Relaxed structures: HfTi4S10

Biaxial strain was applied to HfTi4S10 in the (0001) plane. Positive strain is tensile. The atoms and the rest of the lattice relaxed, so that the only stress is the imposed one.

HfTi4S10 (P-3m1), -3% biaxial strain in the (0001) plane, relaxed in r2SCAN+D3(BJ) (VASP):
{"group": "P-3m1", "cell": {"a": 3.35, "c": 28.932}, "sites": [["Hf", "1a", 0, 0, 0], ["S", "2d", "1/3", "2/3", 0.0535], ["S", "2d", "1/3", "2/3", 0.2524], ["S", "2d", "1/3", "2/3", 0.4504], ["S", "2d", "1/3", "2/3", 0.6483], ["S", "2d", "1/3", "2/3", 0.8463], ["Ti", "2c", 0, 0, 0.2031], ["Ti", "2c", 0, 0, 0.4011]]}

HfTi4S10 (P-3m1), -3% biaxial strain in the (0001) plane, relaxed in rev-vdW-DF2 (Quantum ESPRESSO):
{"group": "P-3m1", "cell": {"a": 3.341, "c": 28.933}, "sites": [["Hf", "1a", 0, 0, 0], ["S", "2d", "1/3", "2/3", 0.0544], ["S", "2d", "1/3", "2/3", 0.2529], ["S", "2d", "1/3", "2/3", 0.451], ["S", "2d", "1/3", "2/3", 0.649], ["S", "2d", "1/3", "2/3", 0.8471], ["Ti", "2c", 0, 0, 0.2029], ["Ti", "2c", 0, 0, 0.401]]}

HfTi4S10 (P-3m1), -1.5% biaxial strain in the (0001) plane, relaxed in r2SCAN+D3(BJ) (VASP):
{"group": "P-3m1", "cell": {"a": 3.402, "c": 28.751}, "sites": [["Hf", "1a", 0, 0, 0], ["S", "2d", "1/3", "2/3", 0.0531], ["S", "2d", "1/3", "2/3", 0.2521], ["S", "2d", "1/3", "2/3", 0.4499], ["S", "2d", "1/3", "2/3", 0.6478], ["S", "2d", "1/3", "2/3", 0.8457], ["Ti", "2c", 0, 0, 0.2032], ["Ti", "2c", 0, 0, 0.4011]]}

HfTi4S10 (P-3m1), -1.5% biaxial strain in the (0001) plane, relaxed in rev-vdW-DF2 (Quantum ESPRESSO):
{"group": "P-3m1", "cell": {"a": 3.392, "c": 28.715}, "sites": [["Hf", "1a", 0, 0, 0], ["S", "2d", "1/3", "2/3", 0.054], ["S", "2d", "1/3", "2/3", 0.2528], ["S", "2d", "1/3", "2/3", 0.4507], ["S", "2d", "1/3", "2/3", 0.6486], ["S", "2d", "1/3", "2/3", 0.8465], ["Ti", "2c", 0, 0, 0.2032], ["Ti", "2c", 0, 0, 0.4011]]}

HfTi4S10 (P-3m1), +1.5% biaxial strain in the (0001) plane, relaxed in r2SCAN+D3(BJ) (VASP):
{"group": "P-3m1", "cell": {"a": 3.506, "c": 28.377}, "sites": [["Hf", "1a", 0, 0, 0], ["S", "2d", "1/3", "2/3", 0.0523], ["S", "2d", "1/3", "2/3", 0.2516], ["S", "2d", "1/3", "2/3", 0.4492], ["S", "2d", "1/3", "2/3", 0.6469], ["S", "2d", "1/3", "2/3", 0.8445], ["Ti", "2c", 0, 0, 0.2036], ["Ti", "2c", 0, 0, 0.4011]]}

HfTi4S10 (P-3m1), +1.5% biaxial strain in the (0001) plane, relaxed in rev-vdW-DF2 (Quantum ESPRESSO):
{"group": "P-3m1", "cell": {"a": 3.496, "c": 28.282}, "sites": [["Hf", "1a", 0, 0, 0], ["S", "2d", "1/3", "2/3", 0.0532], ["S", "2d", "1/3", "2/3", 0.2525], ["S", "2d", "1/3", "2/3", 0.4501], ["S", "2d", "1/3", "2/3", 0.6475], ["S", "2d", "1/3", "2/3", 0.8451], ["Ti", "2c", 0, 0, 0.2037], ["Ti", "2c", 0, 0, 0.4013]]}

HfTi4S10 (P-3m1), +3% biaxial strain in the (0001) plane, relaxed in r2SCAN+D3(BJ) (VASP):
{"group": "P-3m1", "cell": {"a": 3.558, "c": 28.178}, "sites": [["Hf", "1a", 0, 0, 0], ["S", "2d", "1/3", "2/3", 0.0518], ["S", "2d", "1/3", "2/3", 0.2513], ["S", "2d", "1/3", "2/3", 0.4489], ["S", "2d", "1/3", "2/3", 0.6464], ["S", "2d", "1/3", "2/3", 0.8439], ["Ti", "2c", 0, 0, 0.2037], ["Ti", "2c", 0, 0, 0.4012]]}

HfTi4S10 (P-3m1), +3% biaxial strain in the (0001) plane, relaxed in rev-vdW-DF2 (Quantum ESPRESSO):
{"group": "P-3m1", "cell": {"a": 3.547, "c": 28.091}, "sites": [["Hf", "1a", 0, 0, 0], ["S", "2d", "1/3", "2/3", 0.0528], ["S", "2d", "1/3", "2/3", 0.2522], ["S", "2d", "1/3", "2/3", 0.4497], ["S", "2d", "1/3", "2/3", 0.647], ["S", "2d", "1/3", "2/3", 0.8446], ["Ti", "2c", 0, 0, 0.2038], ["Ti", "2c", 0, 0, 0.4013]]}

HfTi4S10 (P-3m1), +3% biaxial strain in the (0001) plane, other dimensions held, relaxed in r2SCAN+D3(BJ) (VASP):
{"group": "P-3m1", "cell": {"a": 3.558, "c": 28.57}, "sites": [["Hf", "1a", 0, 0, 0], ["S", "2d", "1/3", "2/3", 0.0512], ["S", "2d", "1/3", "2/3", 0.2509], ["S", "2d", "1/3", "2/3", 0.4483], ["S", "2d", "1/3", "2/3", 0.6458], ["S", "2d", "1/3", "2/3", 0.8432], ["Ti", "2c", 0, 0, 0.2039], ["Ti", "2c", 0, 0, 0.4012]]}

HfTi4S10 (P-3m1), +3% biaxial strain in the (0001) plane, other dimensions held, relaxed in rev-vdW-DF2 (Quantum ESPRESSO):
{"group": "P-3m1", "cell": {"a": 3.547, "c": 28.473}, "sites": [["Hf", "1a", 0, 0, 0], ["S", "2d", "1/3", "2/3", 0.0522], ["S", "2d", "1/3", "2/3", 0.2517], ["S", "2d", "1/3", "2/3", 0.4492], ["S", "2d", "1/3", "2/3", 0.6464], ["S", "2d", "1/3", "2/3", 0.8439], ["Ti", "2c", 0, 0, 0.2039], ["Ti", "2c", 0, 0, 0.4014]]}
